Relaxed surfaces of RbYPt4 (R-3m)

Miller indices refer to the conventional cell with roughly a = 5.5 Å, c = 26.9 Å. A slab's termination, or an adsorbate's site, needn't be the most stable one. Unless it was free, the lattice is the bulk crystal's, which may come from another functional.

A (0001) slab with Pt3RbY beyond the crystal's formula (15 Pt, 4 Rb and 4 Y atoms), relaxed in PBEsol:
23
Lattice="5.4637 0 0 -2.7318 4.7317 0 0 0 32.9764" pbc="T T F"
Rb 0 0 7.692
Pt 2.732 0.043 9.988
Pt 1.403 2.344 9.988
Pt 4.06 2.344 9.988
Y 0 0 11.327
Pt 0 3.154 12.029
Y 2.732 1.577 12.686
Pt 0 1.534 14.079
Pt -1.404 3.965 14.079
Pt 1.404 3.965 14.079
Rb 2.732 1.577 16.066
Pt 0 0 16.488
Rb 0 3.154 16.91
Pt 1.328 0.767 18.898
Pt 4.136 0.767 18.898
Pt 2.732 3.198 18.898
Y 0 3.154 20.291
Pt 2.732 1.577 20.947
Y 0 0 21.649
Pt -1.329 2.387 22.989
Pt 1.329 2.387 22.989
Pt 0 4.689 22.989
Rb 0 0 25.284

A (0001) slab with PtRb2 beyond the crystal's formula (9 Pt, 4 Rb and 2 Y atoms), relaxed in PBEsol:
15
Lattice="5.4637 0 0 -2.7318 4.7317 0 0 0 25.7005" pbc="T T F"
Rb 0 0 7.228
Rb 2.732 1.577 8.602
Pt 0 3.154 8.614
Pt 0 1.605 10.804
Pt -1.342 3.929 10.804
Pt 1.342 3.929 10.804
Y 2.732 1.577 12.173
Pt 0 0 12.85
Y 0 3.154 13.527
Pt 1.39 0.803 14.896
Pt 4.073 0.803 14.896
Pt 2.732 3.126 14.896
Pt 2.732 1.577 17.087
Rb 0 3.154 17.098
Rb 0 0 18.473

A (0001) slab (32 Pt, 8 Rb and 8 Y atoms), relaxed in PBEsol:
48
Lattice="5.4637 0 0 0 9.4634 0 0 0 33.818" pbc="T T F"
Rb 2.732 7.763 7.909
Rb 0 3.251 8.018
Pt 0 0.014 8.233
Pt 0 7.9 10.34
Pt 1.342 0.793 10.359
Pt 4.122 0.793 10.359
Pt 1.399 5.484 10.447
Pt 4.065 5.484 10.447
Pt 2.732 3.205 10.459
Y 2.732 7.896 11.723
Y 0 3.144 11.754
Pt 2.732 1.502 12.443
Pt 0 6.392 12.454
Y 0 0 13.076
Y 2.732 4.734 13.117
Pt 1.323 2.385 14.468
Pt 4.141 2.385 14.468
Pt 0 4.692 14.467
Pt 1.404 7.122 14.521
Pt 4.06 7.122 14.521
Pt 2.732 9.412 14.519
Rb 0 0.017 16.485
Rb 2.732 4.714 16.494
Pt 0 3.154 16.909
Pt 2.732 7.886 16.909
Rb 2.732 1.595 17.324
Rb 0 6.292 17.333
Pt 1.323 3.924 19.35
Pt 4.141 3.924 19.35
Pt 2.732 6.361 19.299
Pt 1.404 8.651 19.297
Pt 4.06 8.651 19.297
Pt 0 1.617 19.351
Y 2.732 1.575 20.701
Y 0 6.309 20.742
Pt 2.732 4.807 21.375
Pt 0 9.38 21.364
Y 0 3.165 22.064
Y 2.732 7.876 22.095
Pt 1.399 0.824 23.371
Pt 4.065 0.824 23.371
Pt 2.732 3.104 23.359
Pt 1.342 5.516 23.459
Pt 4.122 5.516 23.459
Pt 0 7.873 23.478
Pt 0 6.295 25.585
Rb 0 3.058 25.8
Rb 2.732 8.009 25.909
